Relaxed crystal structures

K2LiFeF6 (Fm-3m), relaxed in r2SCAN+U:
{"group": "Fm-3m", "cell": {"a": 7.987}, "sites": [["K", "8c", 0.25, 0.25, 0.25], ["Li", "4a", 0, 0, 0], ["Fe", "4b", 0.5, 0.5, 0.5], ["F", "24e", 0.2568, 0, 0]]}

K2NaFeF6 (Fm-3m), relaxed in r2SCAN+U:
{"group": "Fm-3m", "cell": {"a": 8.293}, "sites": [["K", "8c", 0.25, 0.25, 0.25], ["Na", "4a", 0, 0, 0], ["Fe", "4b", 0.5, 0.5, 0.5], ["F", "24e", 0.2665, 0, 0]]}

Li3FeF6 (Fm-3m), relaxed in r2SCAN+U:
{"group": "Fm-3m", "cell": {"a": 7.661}, "sites": [["Li", "8c", 0.25, 0.25, 0.25], ["Li", "4a", 0, 0, 0], ["Fe", "4b", 0.5, 0.5, 0.5], ["F", "24e", 0.2505, 0, 0]]}

Na2LiFeF6 (Fm-3m), relaxed in r2SCAN+U:
{"group": "Fm-3m", "cell": {"a": 7.733}, "sites": [["Na", "8c", 0.25, 0.25, 0.25], ["Li", "4a", 0, 0, 0], ["Fe", "4b", 0.5, 0.5, 0.5], ["F", "24e", 0.2518, 0, 0]]}

K2MgFeF6 (Immm), relaxed in r2SCAN+U:
{"group": "Immm", "cell": {"a": 5.654, "b": 5.759, "c": 8.158}, "sites": [["K", "4i", 0, 0, 0.2519], ["Mg", "2b", 0, 0.5, 0.5], ["Fe", "2d", 0.5, 0, 0.5], ["F", "4j", 0.5, 0, 0.2423], ["F", "8n", 0.2519, 0.2433, 0]]}

K2BeFeF6 (I4/mmm), relaxed in r2SCAN+U:
{"group": "I4/mmm", "cell": {"a": 5.481, "c": 7.843}, "sites": [["K", "4d", 0, 0.5, 0.25], ["Be", "2a", 0, 0, 0], ["Fe", "2b", 0, 0, 0.5], ["F", "4e", 0, 0, 0.2463], ["F", "8h", 0.2238, 0.2238, 0]]}

Na2BeFeF6 (Immm), relaxed in r2SCAN+U:
{"group": "Immm", "cell": {"a": 5.241, "b": 5.417, "c": 7.593}, "sites": [["Na", "4i", 0, 0, 0.2442], ["Be", "2b", 0, 0.5, 0.5], ["Fe", "2d", 0.5, 0, 0.5], ["F", "4j", 0.5, 0, 0.2285], ["F", "8n", 0.2635, 0.2284, 0]]}

Na2ZnBeF6 (Fm-3m), relaxed in r2SCAN+U:
{"group": "Fm-3m", "cell": {"a": 7.474}, "sites": [["Na", "8c", 0.25, 0.25, 0.25], ["Be", "4a", 0, 0, 0], ["Zn", "4b", 0.5, 0.5, 0.5], ["F", "24e", 0.2337, 0, 0]]}

K2MgZnF6 (Fm-3m), relaxed in r2SCAN+U:
{"group": "Fm-3m", "cell": {"a": 8.027}, "sites": [["K", "8c", 0.25, 0.25, 0.25], ["Mg", "4a", 0, 0, 0], ["Zn", "4b", 0.5, 0.5, 0.5], ["F", "24e", 0.2472, 0, 0]]}

Rb2LiFeF6 (Fm-3m), relaxed in r2SCAN+U:
{"group": "Fm-3m", "cell": {"a": 8.201}, "sites": [["Rb", "8c", 0.25, 0.25, 0.25], ["Li", "4a", 0, 0, 0], ["Fe", "4b", 0.5, 0.5, 0.5], ["F", "24e", 0.2614, 0, 0]]}
